Relaxed structures from a DFT study of B at the coincidence interface of Rh(111) with bcc Ta(110)

They can include metastable forms and reference structures, such as a clean host or a free molecule. Learned potentials proposed many of the starting structures, and made any amorphous part.

A periodic cell (BRh83Ta40), relaxed in r2SCAN with the first 22 atoms held:
124
Lattice="-4.0309 6.9817 0 -6.7181 -6.9817 0 -1.6862 0.5122 24.852" pbc="T T T"
Ta -6.962 -2.056 20.617
Ta -7.423 0.761 20.642
Ta -2.049 0.761 20.642
Ta -5.618 4.926 20.617
Ta -9.33 -3.496 20.652
Ta -9.821 -0.754 20.651
Ta -4.446 -0.754 20.651
Ta -10.343 2.073 20.652
Ta -4.969 2.073 20.652
Ta -7.986 3.486 20.652
Rh -5.959 -2.443 22.842
Rh -4.616 4.539 22.842
Rh -7.479 -4.71 22.873
Rh -8.701 -2.368 22.888
Rh -7.414 -0.171 22.936
Rh -8.74 2.199 22.877
Rh -3.366 2.199 22.877
Rh -6.136 2.272 22.873
Rh -7.358 4.614 22.888
Rh -6.07 6.811 22.936
Rh -10.134 -0.016 22.974
Rh -4.759 -0.016 22.974
Rh -7.069 -6.073 0.299
Rh -8.384 -3.746 0.302
Rh -5.706 -3.719 0.276
Rh -9.745 -1.418 0.3
Rh -7.087 -1.385 0.319
Rh -4.37 -1.416 0.301
Rh -1.714 -1.384 0.318
Rh -5.724 0.909 0.299
Rh -8.426 0.955 0.323
Rh -3.051 0.955 0.327
Rh -7.04 3.236 0.3
Rh -4.364 3.263 0.273
Rh -7.059 -4.52 2.49
Rh -8.41 -2.198 2.496
Rh -5.725 -2.196 2.492
Rh -3.035 -2.197 2.493
Rh -9.755 0.129 2.491
Rh -7.071 0.136 2.498
Rh -4.385 0.129 2.494
Rh -1.696 0.138 2.496
Rh -8.405 2.47 2.49
Rh -5.713 2.461 2.487
Rh -3.033 2.468 2.498
Rh -4.38 4.786 2.491
Rh -5.716 -5.312 4.677
Rh -7.067 -2.99 4.692
Rh -4.378 -2.988 4.685
Rh -8.407 -0.661 4.697
Rh -5.723 -0.66 4.69
Rh -3.034 -0.662 4.69
Rh -7.063 1.671 4.686
Rh -4.382 1.669 4.689
Rh -1.694 1.672 4.681
Rh -5.727 3.993 4.687
Rh -3.042 3.994 4.694
Rh -4.381 6.32 4.679
Rh -7.077 -6.095 6.846
Rh -8.427 -3.781 6.879
Rh -5.727 -3.79 6.875
Rh -7.068 -1.457 6.885
Rh -9.75 -1.443 6.88
Rh -4.375 -1.448 6.882
Rh -8.403 0.88 6.88
Rh -5.724 0.883 6.883
Rh -3.035 0.873 6.884
Rh -7.075 3.204 6.892
Rh -4.385 3.196 6.888
Rh -5.714 5.53 6.885
Rh -7.105 -4.544 9.046
Rh -5.698 -2.282 9.03
Rh -4.365 4.718 9.043
Rh -8.418 -2.206 9.147
Rh -3.036 -2.231 9.109
Rh -9.741 0.118 9.069
Rh -7.059 0.055 9.092
Rh -4.406 0.092 9.073
Rh -1.654 0.07 9.064
Rh -8.421 2.411 9.107
Rh -5.755 2.439 9.088
Rh -3.068 2.387 9.096
B -8.573 -0.609 10.713
Rh -7.036 -3.012 11.257
Rh -5.635 -0.888 11.302
Rh -10.748 -0.837 11.314
Rh -3.025 -0.61 11.258
Rh -1.695 1.542 11.313
Rh -5.634 4.071 11.333
Rh -4.169 -3.235 11.446
Rh -9.893 1.64 11.351
Rh -4.654 1.579 11.367
Rh -2.924 3.787 11.396
Rh -7.333 1.089 11.498
Ta -8.364 -1.17 13.175
Ta -7.846 -3.974 13.516
Ta -11.328 0.197 13.523
Ta -3.431 1.473 13.537
Ta -6.424 2.876 13.521
Ta -5.442 -2.631 13.552
Ta -2.949 -1.382 13.576
Ta -5.901 0.154 13.599
Ta -8.871 1.583 13.634
Ta -4.066 4.338 13.569
Ta -9.812 -0.584 15.838
Ta -6.344 -4.765 15.923
Ta -9.305 -3.392 15.908
Ta -6.921 -1.973 15.857
Ta -4.449 -0.616 15.929
Ta -7.397 0.811 15.932
Ta -2.023 0.794 15.919
Ta -4.96 2.181 15.925
Ta -7.946 3.588 15.933
Ta -5.511 4.981 15.923
Ta -4.069 4.246 18.249
Ta -7.813 -4.132 18.267
Ta -5.427 -2.738 18.255
Ta -2.99 -1.354 18.275
Ta -8.371 -1.331 18.252
Ta -5.938 0.045 18.283
Ta -11.305 0.059 18.271
Ta -3.514 1.442 18.278
Ta -8.894 1.46 18.273
Ta -6.458 2.837 18.29

A slab (BRh84Ta40), relaxed in r2SCAN with the first 22 atoms held:
125
Lattice="-4.0309 6.9817 0 -6.7181 -6.9817 0 0 0 35.43" pbc="T T F"
Ta -6.312 -4.909 13.519
Ta -3.955 -3.496 13.519
Ta -6.962 -2.056 13.484
Ta -9.821 -0.754 13.518
Ta -4.446 -0.754 13.518
Ta -7.423 0.761 13.509
Ta -2.049 0.761 13.509
Ta -4.969 2.073 13.519
Ta -2.612 3.486 13.519
Ta -5.618 4.926 13.484
Rh -4.709 -4.783 15.744
Rh -7.479 -4.71 15.74
Rh -5.959 -2.443 15.709
Rh -3.366 2.199 15.744
Rh -6.136 2.272 15.74
Rh -4.616 4.539 15.709
Rh -8.701 -2.368 15.755
Rh -3.327 -2.368 15.755
Rh -7.414 -0.171 15.803
Rh -2.039 -0.171 15.803
Rh -10.134 -0.016 15.841
Rh -4.759 -0.016 15.841
Ta -7.837 -4.188 6.5
Ta -5.414 -2.789 6.498
Ta -8.371 -1.394 6.502
Ta -2.997 -1.394 6.502
Ta -5.955 0.002 6.5
Ta -0.58 0.002 6.5
Ta -8.911 1.397 6.505
Ta -3.537 1.397 6.505
Ta -6.493 2.794 6.5
Ta -4.071 4.192 6.498
Ta -6.356 -4.885 8.79
Ta -3.94 -3.489 8.78
Ta -6.897 -2.094 8.787
Ta -9.852 -0.696 8.788
Ta -4.477 -0.696 8.788
Ta -7.429 0.7 8.79
Ta -2.054 0.7 8.79
Ta -5.012 2.097 8.79
Ta -2.596 3.492 8.78
Ta -5.553 4.887 8.787
Ta -7.821 -4.192 11.138
Ta -5.429 -2.787 11.127
Ta -8.379 -1.393 11.138
Ta -3.005 -1.393 11.138
Ta -8.909 1.402 11.144
Ta -3.534 1.403 11.144
Ta -6.478 2.789 11.138
Ta -4.086 4.195 11.127
Ta -5.948 -0.001 11.155
Ta -0.574 -0.001 11.155
Rh -6.079 -5.49 18.037
Rh -7.389 -3.182 17.99
Rh -4.691 -3.208 18.016
Rh -6.055 -0.877 18.02
Rh -8.773 -0.847 18.035
Rh -3.397 -0.846 18.034
Rh -7.41 1.446 18.017
Rh -2.034 1.447 18.015
Rh -4.735 1.492 18.038
Rh -6.046 3.8 17.991
Rh -3.349 3.773 18.015
Rh -4.712 6.104 18.019
Rh -6.057 -3.957 20.204
Rh -7.406 -1.64 20.206
Rh -4.717 -1.641 20.209
Rh -2.032 -1.64 20.209
Rh -8.753 0.692 20.209
Rh -6.065 0.688 20.21
Rh -3.377 0.691 20.21
Rh -0.692 0.687 20.209
Rh -7.397 3.019 20.204
Rh -4.714 3.025 20.206
Rh -2.023 3.018 20.203
Rh -3.376 5.341 20.208
Rh -7.404 -4.741 22.391
Rh -4.712 -4.742 22.396
Rh -8.748 -2.415 22.397
Rh -6.059 -2.415 22.395
Rh -3.373 -2.416 22.403
Rh -10.089 -0.086 22.401
Rh -7.403 -0.085 22.396
Rh -4.716 -0.086 22.401
Rh -2.03 -0.088 22.404
Rh -6.06 2.242 22.398
Rh -3.373 2.24 22.396
Rh -4.716 4.566 22.401
Rh -6.066 -5.525 24.596
Rh -7.404 -3.19 24.584
Rh -4.713 -3.181 24.6
Rh -8.757 -0.864 24.596
Rh -6.05 -0.861 24.598
Rh -3.373 -0.865 24.612
Rh -7.404 1.463 24.605
Rh -4.716 1.467 24.605
Rh -2.025 1.453 24.597
Rh -6.061 3.791 24.607
Rh -3.378 3.802 24.6
Rh -4.719 6.118 24.619
Rh -6.006 -3.999 26.746
Rh -7.405 -1.573 26.744
Rh -2.088 2.982 26.746
Rh -4.717 -1.638 26.806
Rh -2.032 -1.642 26.791
Rh -8.752 0.685 26.805
Rh -6.058 0.689 26.791
Rh -3.372 0.686 26.794
Rh -0.691 0.685 26.805
Rh -7.406 3.016 26.794
Rh -4.721 3.017 26.79
Rh -3.377 5.34 26.81
B -7.407 -3.187 28.046
Rh -10.078 -0.078 28.944
Rh -4.712 -0.064 28.944
Rh -2.05 -0.098 28.942
Rh -6.056 2.244 28.946
Rh -4.736 4.554 28.945
Rh -4.695 -4.747 28.967
Rh -3.347 -2.422 28.95
Rh -7.395 -0.064 28.966
Rh -3.388 2.231 28.966
Rh -5.949 -2.349 29.145
Rh -7.406 -4.866 29.152
Rh -8.853 -2.352 29.16

A slab (BRh84Ta40), relaxed in r2SCAN with the first 22 atoms held:
125
Lattice="-4.0309 6.9817 0 -6.7181 -6.9817 0 0 0 35.43" pbc="T T F"
Ta -6.312 -4.909 13.519
Ta -3.955 -3.496 13.519
Ta -6.962 -2.056 13.484
Ta -9.821 -0.754 13.518
Ta -4.446 -0.754 13.518
Ta -7.423 0.761 13.509
Ta -2.049 0.761 13.509
Ta -4.969 2.073 13.519
Ta -2.612 3.486 13.519
Ta -5.618 4.926 13.484
Rh -4.709 -4.783 15.744
Rh -7.479 -4.71 15.74
Rh -5.959 -2.443 15.709
Rh -3.366 2.199 15.744
Rh -6.136 2.272 15.74
Rh -4.616 4.539 15.709
Rh -8.701 -2.368 15.755
Rh -3.327 -2.368 15.755
Rh -7.414 -0.171 15.803
Rh -2.039 -0.171 15.803
Rh -10.134 -0.016 15.841
Rh -4.759 -0.016 15.841
Ta -7.837 -4.188 6.5
Ta -5.414 -2.79 6.498
Ta -8.372 -1.395 6.501
Ta -2.997 -1.395 6.501
Ta -5.955 0.002 6.499
Ta -0.581 0.002 6.5
Ta -8.912 1.396 6.505
Ta -3.537 1.397 6.505
Ta -6.493 2.794 6.5
Ta -4.071 4.192 6.498
Ta -6.356 -4.885 8.79
Ta -3.94 -3.49 8.78
Ta -6.897 -2.094 8.787
Ta -9.852 -0.696 8.788
Ta -4.478 -0.696 8.788
Ta -7.429 0.7 8.79
Ta -2.054 0.7 8.79
Ta -5.012 2.097 8.79
Ta -2.597 3.492 8.78
Ta -5.554 4.887 8.787
Ta -7.821 -4.193 11.138
Ta -5.429 -2.787 11.127
Ta -8.379 -1.393 11.139
Ta -3.005 -1.393 11.138
Ta -8.909 1.402 11.144
Ta -3.534 1.402 11.144
Ta -6.478 2.789 11.138
Ta -4.086 4.195 11.127
Ta -5.948 -0.001 11.155
Ta -0.574 -0.001 11.155
Rh -6.079 -5.487 18.035
Rh -7.388 -3.18 17.99
Rh -4.691 -3.207 18.014
Rh -6.055 -0.875 18.021
Rh -8.771 -0.845 18.035
Rh -3.398 -0.846 18.034
Rh -7.409 1.448 18.017
Rh -2.035 1.448 18.016
Rh -4.735 1.495 18.035
Rh -6.044 3.802 17.99
Rh -3.347 3.776 18.016
Rh -4.711 6.107 18.02
Rh -6.055 -3.955 20.202
Rh -7.405 -1.635 20.208
Rh -4.716 -1.638 20.209
Rh -2.031 -1.638 20.206
Rh -8.75 0.694 20.208
Rh -6.065 0.69 20.208
Rh -3.377 0.694 20.207
Rh -0.69 0.69 20.207
Rh -7.397 3.021 20.205
Rh -4.713 3.027 20.203
Rh -2.022 3.021 20.2
Rh -3.374 5.343 20.206
Rh -7.404 -4.736 22.39
Rh -4.716 -4.737 22.396
Rh -8.746 -2.413 22.398
Rh -6.059 -2.414 22.393
Rh -3.371 -2.411 22.4
Rh -10.093 -0.084 22.397
Rh -7.402 -0.084 22.404
Rh -4.712 -0.083 22.399
Rh -2.027 -0.084 22.398
Rh -6.056 2.249 22.394
Rh -3.367 2.245 22.395
Rh -4.714 4.571 22.398
Rh -6.052 -5.506 24.595
Rh -7.402 -3.186 24.605
Rh -4.714 -3.183 24.603
Rh -8.742 -0.858 24.595
Rh -6.063 -0.858 24.599
Rh -3.372 -0.857 24.605
Rh -7.404 1.464 24.598
Rh -4.718 1.468 24.589
Rh -2.028 1.47 24.602
Rh -6.059 3.793 24.606
Rh -3.372 3.795 24.604
Rh -4.712 6.126 24.605
Rh -6.058 -3.96 26.778
Rh -7.406 -1.638 26.778
Rh -4.708 -1.63 26.777
Rh -2.028 -1.634 26.79
Rh -8.751 0.69 26.781
Rh -6.057 0.694 26.783
Rh -3.373 0.686 26.781
Rh -0.684 0.687 26.776
Rh -7.398 3.024 26.781
Rh -4.721 3.022 26.782
Rh -2.034 3.017 26.783
Rh -3.382 5.35 26.776
Rh -7.387 -4.722 28.937
Rh -4.72 -4.749 28.938
Rh -8.729 -2.402 28.938
Rh -6.072 -2.403 28.937
Rh -10.06 -0.066 28.927
Rh -7.404 -0.087 28.93
Rh -4.74 -0.07 28.93
Rh -6.063 2.215 28.929
Rh -3.375 2.243 28.949
Rh -3.455 -2.457 28.99
Rh -2.022 0.014 28.988
Rh -4.633 4.53 28.99
B -2.03 -1.632 30.054

A slab (BRh84Ta40), relaxed in r2SCAN with the first 22 atoms held:
125
Lattice="-4.0309 6.9817 0 -6.7181 -6.9817 0 0 0 35.43" pbc="T T F"
Ta -6.312 -4.909 13.519
Ta -3.955 -3.496 13.519
Ta -6.962 -2.056 13.484
Ta -9.821 -0.754 13.518
Ta -4.446 -0.754 13.518
Ta -7.423 0.761 13.509
Ta -2.049 0.761 13.509
Ta -4.969 2.073 13.519
Ta -2.612 3.486 13.519
Ta -5.618 4.926 13.484
Rh -4.709 -4.783 15.744
Rh -7.479 -4.71 15.74
Rh -5.959 -2.443 15.709
Rh -3.366 2.199 15.744
Rh -6.136 2.272 15.74
Rh -4.616 4.539 15.709
Rh -8.701 -2.368 15.755
Rh -3.327 -2.368 15.755
Rh -7.414 -0.171 15.803
Rh -2.039 -0.171 15.803
Rh -10.134 -0.016 15.841
Rh -4.759 -0.016 15.841
B -3.939 -3.49 5.669
Ta -3.016 -1.49 6.441
Ta -0.58 0.001 6.438
Ta -8.893 1.492 6.442
Ta -7.907 -4.245 6.49
Ta -5.717 -2.668 6.51
Ta -8.428 -1.358 6.476
Ta -5.955 0.001 6.487
Ta -3.481 1.36 6.479
Ta -6.193 2.67 6.513
Ta -4.003 4.247 6.488
Ta -3.941 -3.49 8.719
Ta -6.37 -4.868 8.77
Ta -9.867 -0.673 8.772
Ta -4.475 -0.718 8.773
Ta -7.433 0.72 8.775
Ta -2.04 0.675 8.774
Ta -2.597 3.491 8.812
Ta -5.539 4.869 8.768
Ta -6.957 -2.059 8.864
Ta -4.952 2.06 8.865
Ta -7.816 -4.186 11.145
Ta -5.418 -2.792 11.13
Ta -8.393 -1.381 11.148
Ta -3.007 -1.41 11.122
Ta -8.906 1.418 11.128
Ta -6.489 2.793 11.14
Ta -4.093 4.187 11.133
Ta -5.948 -0.002 11.158
Ta -0.574 -0.001 11.151
Ta -3.52 1.39 11.153
Rh -6.077 -5.488 18.036
Rh -7.387 -3.18 17.991
Rh -4.69 -3.206 18.016
Rh -6.054 -0.875 18.019
Rh -8.771 -0.846 18.034
Rh -3.396 -0.846 18.034
Rh -7.408 1.448 18.016
Rh -2.033 1.448 18.016
Rh -4.734 1.494 18.037
Rh -6.044 3.802 17.99
Rh -3.346 3.775 18.016
Rh -4.71 6.106 18.02
Rh -6.054 -3.955 20.204
Rh -7.404 -1.638 20.207
Rh -4.716 -1.638 20.207
Rh -2.029 -1.637 20.207
Rh -8.75 0.695 20.208
Rh -6.063 0.691 20.209
Rh -3.375 0.694 20.208
Rh -0.688 0.691 20.209
Rh -7.395 3.021 20.203
Rh -4.711 3.027 20.204
Rh -2.021 3.021 20.203
Rh -3.372 5.343 20.207
Rh -7.4 -4.736 22.394
Rh -4.711 -4.737 22.398
Rh -8.744 -2.411 22.401
Rh -6.056 -2.411 22.398
Rh -3.369 -2.411 22.401
Rh -10.087 -0.083 22.398
Rh -7.4 -0.083 22.398
Rh -4.712 -0.083 22.398
Rh -2.025 -0.083 22.398
Rh -6.056 2.246 22.394
Rh -3.367 2.245 22.398
Rh -4.713 4.57 22.397
Rh -6.056 -5.512 24.603
Rh -7.4 -3.185 24.605
Rh -4.713 -3.184 24.605
Rh -8.744 -0.858 24.604
Rh -6.057 -0.857 24.605
Rh -3.369 -0.858 24.604
Rh -7.4 1.469 24.603
Rh -4.713 1.47 24.603
Rh -2.026 1.469 24.603
Rh -6.056 3.796 24.605
Rh -3.369 3.797 24.605
Rh -4.713 6.124 24.605
Rh -6.058 -3.962 26.782
Rh -7.402 -1.635 26.784
Rh -4.715 -1.634 26.783
Rh -2.028 -1.635 26.783
Rh -8.745 0.692 26.783
Rh -6.058 0.693 26.782
Rh -3.371 0.692 26.783
Rh -0.684 0.693 26.782
Rh -7.403 3.02 26.784
Rh -4.715 3.02 26.782
Rh -2.028 3.02 26.784
Rh -3.372 5.347 26.783
Rh -7.399 -4.735 28.935
Rh -4.711 -4.735 28.936
Rh -8.742 -2.408 28.936
Rh -6.055 -2.407 28.935
Rh -3.367 -2.408 28.936
Rh -10.086 -0.08 28.935
Rh -7.399 -0.08 28.935
Rh -4.711 -0.08 28.935
Rh -2.024 -0.08 28.935
Rh -6.055 2.246 28.935
Rh -3.368 2.247 28.936
Rh -4.711 4.574 28.935

A slab (BRh84Ta40), relaxed in r2SCAN with the first 22 atoms held:
125
Lattice="-4.0309 6.9817 0 -6.7181 -6.9817 0 0 0 35.43" pbc="T T F"
Ta -6.312 -4.909 13.519
Ta -3.955 -3.496 13.519
Ta -6.962 -2.056 13.484
Ta -9.821 -0.754 13.518
Ta -4.446 -0.754 13.518
Ta -7.423 0.761 13.509
Ta -2.049 0.761 13.509
Ta -4.969 2.073 13.519
Ta -2.612 3.486 13.519
Ta -5.618 4.926 13.484
Rh -4.709 -4.783 15.744
Rh -7.479 -4.71 15.74
Rh -5.959 -2.443 15.709
Rh -3.366 2.199 15.744
Rh -6.136 2.272 15.74
Rh -4.616 4.539 15.709
Rh -8.701 -2.368 15.755
Rh -3.327 -2.368 15.755
Rh -7.414 -0.171 15.803
Rh -2.039 -0.171 15.803
Rh -10.134 -0.016 15.841
Rh -4.759 -0.016 15.841
B -6.352 -4.885 5.63
Ta -5.435 -2.881 6.431
Ta -2.997 -1.394 6.438
Ta -0.557 0.094 6.433
Ta -8.117 -4.076 6.517
Ta -8.372 -1.399 6.489
Ta -5.905 -0.029 6.471
Ta -8.628 1.278 6.525
Ta -3.599 1.34 6.494
Ta -6.43 2.851 6.486
Ta -4.122 4.219 6.473
Ta -6.354 -4.885 8.751
Ta -3.928 -3.502 8.76
Ta -6.892 -2.115 8.773
Ta -9.857 -0.677 8.774
Ta -4.466 -0.718 8.767
Ta -2.065 0.711 8.771
Ta -5.011 2.096 8.814
Ta -5.564 4.909 8.767
Ta -7.374 0.667 8.867
Ta -2.652 3.523 8.856
Ta -7.813 -4.196 11.143
Ta -5.43 -2.802 11.113
Ta -8.38 -1.393 11.143
Ta -3.004 -1.394 11.129
Ta -0.573 0.015 11.14
Ta -8.917 1.408 11.149
Ta -3.53 1.409 11.147
Ta -6.482 2.782 11.142
Ta -4.101 4.208 11.136
Ta -5.934 -0.014 11.163
Rh -6.077 -5.487 18.036
Rh -7.388 -3.18 17.99
Rh -4.69 -3.205 18.015
Rh -6.054 -0.875 18.019
Rh -8.771 -0.845 18.034
Rh -3.396 -0.845 18.034
Rh -7.408 1.448 18.016
Rh -2.034 1.448 18.016
Rh -4.734 1.494 18.036
Rh -6.044 3.802 17.99
Rh -3.346 3.776 18.015
Rh -4.71 6.107 18.02
Rh -6.054 -3.954 20.204
Rh -7.404 -1.637 20.207
Rh -4.715 -1.638 20.207
Rh -2.029 -1.637 20.207
Rh -8.75 0.695 20.208
Rh -6.063 0.691 20.208
Rh -3.375 0.695 20.208
Rh -0.688 0.691 20.208
Rh -7.395 3.021 20.203
Rh -4.711 3.027 20.204
Rh -2.021 3.021 20.202
Rh -3.372 5.343 20.207
Rh -7.4 -4.735 22.394
Rh -4.711 -4.737 22.398
Rh -8.744 -2.411 22.4
Rh -6.056 -2.411 22.397
Rh -3.37 -2.411 22.4
Rh -10.087 -0.083 22.398
Rh -7.4 -0.083 22.398
Rh -4.713 -0.083 22.398
Rh -2.025 -0.083 22.398
Rh -6.056 2.246 22.394
Rh -3.367 2.245 22.398
Rh -4.713 4.57 22.397
Rh -6.056 -5.512 24.603
Rh -7.4 -3.185 24.604
Rh -4.713 -3.184 24.605
Rh -8.744 -0.858 24.604
Rh -6.057 -0.857 24.604
Rh -3.369 -0.858 24.604
Rh -7.401 1.469 24.602
Rh -4.713 1.47 24.603
Rh -2.026 1.469 24.602
Rh -6.057 3.796 24.604
Rh -3.369 3.797 24.605
Rh -4.713 6.124 24.605
Rh -6.059 -3.962 26.782
Rh -7.402 -1.635 26.783
Rh -4.716 -1.634 26.782
Rh -2.028 -1.635 26.783
Rh -8.746 0.692 26.783
Rh -6.059 0.693 26.782
Rh -3.371 0.692 26.783
Rh -0.684 0.693 26.782
Rh -7.403 3.02 26.783
Rh -4.715 3.019 26.782
Rh -2.028 3.02 26.783
Rh -3.372 5.347 26.782
Rh -7.399 -4.735 28.934
Rh -4.712 -4.735 28.935
Rh -8.742 -2.408 28.935
Rh -6.055 -2.407 28.935
Rh -3.368 -2.408 28.935
Rh -10.086 -0.08 28.935
Rh -7.399 -0.08 28.935
Rh -4.711 -0.08 28.935
Rh -2.025 -0.08 28.935
Rh -6.056 2.246 28.934
Rh -3.368 2.247 28.935
Rh -4.712 4.574 28.935
